Relaxed surfaces of HfPt3 (Pm-3m)

Miller indices refer to the conventional cell with roughly a = 4.0 Å. A slab's termination, or an adsorbate's site, needn't be the most stable one. Unless it was free, the lattice is the bulk crystal's, which may come from another functional.

A (100) slab (8 Hf and 24 Pt atoms), relaxed in r2SCAN:
32
Lattice="5.6664 0 0 0 5.6664 0 0 0 31.027" pbc="T T F"
Pt 4.25 1.417 7.746
Pt 4.25 4.25 7.746
Hf 0.038 0 9.465
Pt 2.712 0 9.486
Pt 0.121 2.833 9.486
Hf 2.795 2.833 9.465
Pt 1.417 1.417 11.514
Pt 4.25 1.417 11.516
Pt 1.417 4.25 11.514
Pt 4.25 4.25 11.516
Pt 2.819 0 13.522
Hf 5.663 0 13.501
Pt 0.014 2.833 13.522
Hf 2.836 2.833 13.501
Pt 1.417 1.417 15.524
Pt 4.25 1.417 15.503
Pt 1.417 4.25 15.524
Pt 4.25 4.25 15.503
Hf 0.003 0 17.526
Pt 2.847 0 17.505
Hf 2.83 2.833 17.526
Pt 5.653 2.833 17.505
Pt 1.417 1.417 19.511
Pt 4.25 1.417 19.513
Pt 1.417 4.25 19.511
Pt 4.25 4.25 19.513
Pt 2.954 0 21.541
Pt 5.546 2.833 21.541
Hf 5.628 0 21.562
Hf 2.871 2.833 21.562
Pt 1.417 1.417 23.281
Pt 1.417 4.25 23.281

A (211) slab (14 Hf and 42 Pt atoms), relaxed in r2SCAN:
56
Lattice="5.6664 0 0 0 13.8798 0 0 0 26.4503" pbc="T T F"
Pt 0 11.639 7.647
Hf 2.833 11.623 7.667
Pt 1.456 0.052 8.358
Pt 4.211 0.052 8.358
Pt 1.445 7.076 8.475
Pt 4.221 7.076 8.475
Hf 0 9.274 9.043
Pt 2.833 9.365 8.977
Pt 2.833 2.291 9.127
Hf 0 2.3 9.208
Pt 1.39 4.599 9.904
Pt 4.276 4.599 9.904
Pt 1.425 11.549 10.006
Pt 4.242 11.549 10.006
Hf 2.833 0.044 10.695
Hf 2.833 6.933 10.744
Pt 0 6.901 10.798
Pt 0 13.874 10.795
Pt 1.412 2.325 11.597
Pt 4.255 2.325 11.597
Pt 1.413 9.242 11.589
Pt 4.253 9.242 11.589
Hf 0 4.639 12.326
Pt 2.833 4.632 12.4
Hf 0 11.556 12.428
Pt 2.833 11.556 12.423
Pt 1.417 0 13.225
Pt 4.25 0 13.225
Pt 1.417 6.94 13.225
Pt 4.25 6.94 13.225
Pt 0 2.323 14.028
Hf 2.833 2.324 14.022
Pt 0 9.248 14.05
Hf 2.833 9.241 14.125
Pt 1.42 4.637 14.862
Pt 4.246 4.637 14.862
Pt 1.422 11.555 14.853
Pt 4.245 11.555 14.853
Pt 2.833 0.006 15.656
Hf 0 6.947 15.706
Pt 2.833 6.979 15.652
Hf 0 13.836 15.755
Pt 1.409 2.331 16.445
Pt 4.258 2.331 16.445
Pt 1.443 9.281 16.547
Pt 4.223 9.281 16.547
Hf 2.833 11.58 17.242
Pt 0 11.588 17.323
Hf 2.833 4.606 17.407
Pt 0 4.515 17.474
Pt 1.388 6.804 17.976
Pt 4.279 6.804 17.976
Pt 1.378 13.828 18.093
Pt 4.289 13.828 18.093
Pt 2.833 2.241 18.803
Hf 0 2.257 18.783

A (221) slab (16 Hf and 48 Pt atoms), relaxed in r2SCAN:
64
Lattice="5.6664 0 0 0 16.9992 0 0 0 25.6847" pbc="T T F"
Pt 0 15.916 7.628
Hf 2.833 15.876 7.696
Pt 1.395 13.638 8.202
Pt 4.272 13.638 8.202
Pt 1.438 5.11 8.274
Pt 4.228 5.11 8.274
Pt 0 2.781 8.907
Hf 2.833 2.898 8.925
Hf 0 11.327 8.944
Pt 2.833 11.294 8.872
Pt 1.435 0.504 9.376
Pt 4.231 0.504 9.376
Pt 1.439 9.009 9.483
Pt 4.228 9.009 9.483
Hf 2.833 6.642 10.066
Pt 0 6.657 10.138
Hf 0 15.061 10.11
Pt 2.833 15.138 10.221
Pt 1.414 4.266 10.872
Pt 4.252 4.266 10.872
Pt 1.415 12.754 10.882
Pt 4.252 12.754 10.882
Hf 2.833 10.352 11.403
Hf 0 1.872 11.475
Pt 2.833 1.865 11.481
Pt 0 10.388 11.537
Pt 1.412 8.026 12.16
Pt 4.254 8.026 12.16
Pt 1.413 16.538 12.192
Pt 4.253 16.538 12.192
Hf 0 5.71 12.784
Pt 2.833 5.674 12.816
Hf 2.833 14.122 12.901
Pt 0 14.159 12.869
Pt 1.42 3.295 13.493
Pt 4.246 3.295 13.493
Pt 1.421 11.806 13.524
Pt 4.246 11.806 13.524
Pt 2.833 9.444 14.147
Pt 0 0.968 14.204
Hf 2.833 0.961 14.21
Hf 0 9.48 14.282
Pt 1.419 7.079 14.802
Pt 4.248 7.079 14.802
Pt 1.419 15.566 14.813
Pt 4.247 15.566 14.813
Pt 0 4.694 15.463
Pt 2.833 13.176 15.547
Hf 2.833 4.771 15.575
Hf 0 13.191 15.618
Pt 1.394 10.823 16.201
Pt 4.272 10.823 16.201
Pt 1.398 2.329 16.309
Pt 4.269 2.329 16.309
Hf 2.833 8.506 16.741
Pt 2.833 0.052 16.778
Pt 0 8.538 16.813
Hf 0 16.934 16.76
Pt 1.395 14.722 17.41
Pt 4.272 14.722 17.41
Pt 1.438 6.195 17.483
Pt 4.228 6.195 17.483
Hf 0 3.956 17.989
Pt 2.833 3.917 18.057

A (221) slab (8 Hf and 24 Pt atoms), relaxed in r2SCAN with the first 12 atoms held:
32
Lattice="5.6664 0 0 2.8332 8.4996 0 0 0 25.0169" pbc="T T F"
Pt 1.417 4.25 10.839
Pt 4.25 4.25 10.839
Pt 2.833 1.889 11.507
Hf 5.666 1.889 11.507
Pt 4.25 8.027 12.175
Pt 7.083 8.027 12.175
Pt 2.833 5.666 12.842
Hf 5.666 5.666 12.842
Pt 1.417 3.305 13.51
Pt 4.25 3.305 13.51
Hf 2.833 0.944 14.178
Pt 5.666 0.944 14.178
Pt 2.833 7.445 7.62
Hf 5.666 7.422 7.683
Pt 4.226 5.166 8.177
Pt 7.106 5.166 8.177
Pt 5.666 2.817 8.899
Hf 2.833 2.863 8.907
Pt 1.435 0.528 9.379
Pt 4.231 0.528 9.379
Hf 2.833 6.58 10.1
Pt 5.666 6.644 10.189
Pt 4.254 7.051 14.798
Pt 7.079 7.051 14.798
Pt 5.666 4.675 15.514
Hf 2.833 4.709 15.638
Pt 1.455 2.326 16.159
Pt 4.212 2.326 16.159
Hf 2.833 8.464 16.743
Pt 2.833 0.079 16.777
Pt 4.232 6.248 17.399
Pt 7.1 6.248 17.399

A (211) slab (7 Hf and 21 Pt atoms), relaxed in r2SCAN with the first 12 atoms held:
28
Lattice="5.6664 0 0 0 6.9399 0 0 0 25.6324" pbc="T T F"
Pt 0 0 10.772
Hf 2.833 0 10.772
Pt 1.417 2.313 11.589
Pt 4.25 2.313 11.589
Hf 0 4.627 12.407
Pt 2.833 4.627 12.407
Pt 1.417 0 13.225
Pt 4.25 0 13.225
Pt 0 2.313 14.043
Hf 2.833 2.313 14.043
Pt 1.417 4.627 14.861
Pt 4.25 4.627 14.861
Pt 0 4.71 7.626
Hf 2.833 4.651 7.661
Pt 1.472 0.048 8.398
Pt 4.194 0.048 8.398
Hf 0 2.371 8.987
Pt 2.833 2.36 9.011
Pt 1.425 4.594 9.983
Pt 4.241 4.594 9.983
Pt 2.833 0.064 15.648
Hf 0 6.925 15.757
Pt 1.442 2.339 16.511
Pt 4.224 2.339 16.511
Hf 2.833 4.676 17.242
Pt 0 4.601 17.328
Pt 1.403 6.824 18.007
Pt 4.264 6.824 18.007

A (311) slab (9 Hf and 27 Pt atoms), relaxed in r2SCAN:
36
Lattice="5.6664 0 0 2.8332 9.3967 0 0 0 24.6647" pbc="T T F"
Hf 2.833 4.277 7.638
Pt 5.666 4.283 7.617
Pt 4.283 9.068 7.679
Pt 7.05 9.068 7.679
Hf 5.666 1.737 8.612
Pt 2.833 1.848 8.555
Pt 4.214 6.408 8.678
Pt 7.119 6.408 8.678
Pt 1.426 3.831 9.944
Pt 4.241 3.831 9.944
Pt 2.833 8.509 9.943
Hf 5.666 8.553 9.898
Pt 1.413 1.279 11.116
Pt 4.254 1.279 11.116
Hf 2.833 5.999 11.066
Pt 5.666 5.974 11.124
Pt 2.833 3.417 12.332
Hf 5.666 3.417 12.332
Pt 4.25 8.115 12.332
Pt 7.083 8.115 12.332
Pt 5.666 0.86 13.541
Pt 4.254 5.555 13.549
Pt 7.079 5.555 13.549
Hf 2.833 0.835 13.599
Pt 1.426 3.003 14.72
Pt 4.241 3.003 14.72
Pt 5.666 7.722 14.721
Hf 2.833 7.678 14.766
Pt 1.453 0.426 15.987
Pt 4.214 0.426 15.987
Pt 2.833 4.986 16.11
Hf 5.666 5.097 16.052
Hf 2.833 2.557 17.026
Pt 5.666 2.551 17.048
Pt 4.217 7.163 16.985
Pt 7.116 7.163 16.985

A (210) slab (14 Hf and 42 Pt atoms), relaxed in r2SCAN:
56
Lattice="8.0135 0 0 0 8.9594 0 0 0 27.5431" pbc="T T F"
Pt 1.974 3.534 7.699
Pt 0.014 8.12 7.746
Hf 0.095 1.731 8.481
Hf 3.913 1.805 8.484
Pt 1.99 6.341 8.524
Pt 6.019 6.405 8.544
Pt 5.887 0.124 9.071
Pt 2.111 0.048 9.213
Pt 4.049 4.493 9.311
Pt 7.971 4.447 9.351
Pt 6.012 2.685 10.059
Hf 4.022 7.179 10.084
Pt 2.005 2.681 10.239
Hf 8.006 7.155 10.182
Pt 4.039 0.879 11.069
Pt 7.983 0.901 11.087
Pt 6.001 5.332 11.103
Pt 2.016 5.365 11.133
Hf 4.029 3.595 11.952
Hf 7.994 3.598 11.966
Pt 2.004 8.066 11.984
Pt 6.012 8.065 11.994
Pt 2.013 1.796 12.861
Pt 6.006 1.795 12.873
Pt 4.016 6.298 12.868
Pt 8.009 6.274 12.894
Hf 4.01 0.004 13.78
Pt 2.004 4.479 13.768
Pt 6.011 4.481 13.775
Hf 0.003 8.955 13.763
Pt 4.002 2.685 14.649
Pt 0.009 2.661 14.675
Pt 1.999 7.165 14.67
Pt 6.02 7.163 14.682
Pt 2.006 0.894 15.549
Pt 6.01 0.893 15.559
Hf 0.022 5.365 15.592
Hf 3.988 5.361 15.578
Pt 1.994 3.628 16.44
Pt 6.023 3.594 16.41
Pt 0.032 8.08 16.475
Pt 3.976 8.058 16.457
Pt 6.012 6.278 17.304
Hf 4 1.805 17.362
Hf 0.015 1.78 17.459
Pt 2.005 6.275 17.484
Pt 0.042 4.466 18.232
Pt 3.964 4.512 18.192
Pt 6.117 8.911 18.33
Pt 1.88 8.835 18.472
Pt 2.012 2.554 18.999
Pt 5.996 2.618 19.019
Hf 4.102 7.228 19.062
Hf 7.92 7.154 19.059
Pt 4.02 0.84 19.797
Pt 5.981 5.426 19.844

A (310) slab (18 Hf and 54 Pt atoms), relaxed in r2SCAN:
72
Lattice="8.0135 0 0 0 12.6705 0 0 0 26.4034" pbc="T T F"
Hf 0 5.008 7.763
Pt 0 11.485 7.75
Pt 1.941 3.175 8.241
Pt 6.073 3.175 8.241
Pt 1.954 9.6 8.31
Pt 6.06 9.6 8.31
Hf 0 1.313 8.739
Hf 4.007 1.288 8.799
Pt 0 7.515 8.754
Pt 4.007 7.653 8.885
Pt 2.121 12.161 9.268
Pt 5.893 12.161 9.268
Pt 2.024 5.733 9.353
Pt 5.99 5.733 9.353
Hf 4.007 10.156 9.915
Pt 4.007 3.816 10.019
Hf 0 10.155 10.036
Pt 0 3.803 10.114
Pt 2 1.881 10.688
Pt 6.013 1.881 10.688
Pt 1.981 8.213 10.683
Pt 6.032 8.213 10.683
Hf 0 6.346 11.226
Pt 0 0.008 11.293
Pt 4.007 -0.001 11.277
Hf 4.007 6.345 11.276
Pt 2.006 4.428 11.947
Pt 6.008 4.428 11.947
Pt 2.003 10.78 11.925
Pt 6.011 10.78 11.925
Hf 0 2.529 12.619
Hf 4.007 2.564 12.558
Pt 0 8.872 12.583
Pt 4.007 8.891 12.561
Pt 2.003 0.634 13.202
Pt 6.01 0.634 13.202
Pt 2.003 6.969 13.202
Pt 6.01 6.969 13.202
Pt 0 5.046 13.842
Pt 4.007 5.065 13.82
Hf 0 11.374 13.845
Hf 4.007 11.408 13.785
Pt 2.004 3.157 14.478
Pt 6.01 3.157 14.478
Pt 2.001 9.509 14.457
Pt 6.012 9.509 14.457
Pt 0 1.268 15.126
Pt 4.007 1.259 15.111
Hf 0 7.593 15.128
Hf 4.007 7.592 15.177
Pt 2.026 5.724 15.72
Pt 5.988 5.724 15.72
Pt 2.007 12.056 15.716
Pt 6.007 12.056 15.716
Pt 4.007 10.134 16.289
Hf 4.007 3.783 16.367
Pt 0 10.121 16.384
Hf 0 3.781 16.488
Pt 1.886 1.777 17.135
Pt 6.128 1.777 17.135
Pt 1.983 8.205 17.05
Pt 6.03 8.205 17.05
Pt 0 6.285 17.518
Pt 4.007 6.423 17.649
Hf 0 12.649 17.604
Hf 4.007 12.625 17.665
Pt 2.053 4.338 18.094
Pt 5.961 4.338 18.094
Pt 2.066 10.763 18.162
Pt 5.948 10.763 18.162
Hf 4.007 8.929 18.64
Pt 4.007 2.452 18.653

A (100) slab (4 Hf and 12 Pt atoms), relaxed in r2SCAN with the first 8 atoms held:
16
Lattice="4.0068 0 0 0 4.0068 0 0 0 29.0237" pbc="T T F"
Hf 0 0 11.507
Pt 2.003 2.003 11.507
Pt 2.003 0 13.51
Pt 0 2.003 13.51
Hf 0 0 15.514
Pt 2.003 2.003 15.514
Pt 2.003 0 17.517
Pt 0 2.003 17.517
Hf 0 0 7.478
Pt 2.003 2.003 7.557
Pt 2.003 0 9.491
Pt 0 2.003 9.491
Pt 2.003 2.003 19.513
Hf 0 0 19.62
Pt 2.003 0 21.436
Pt 0 2.003 21.436
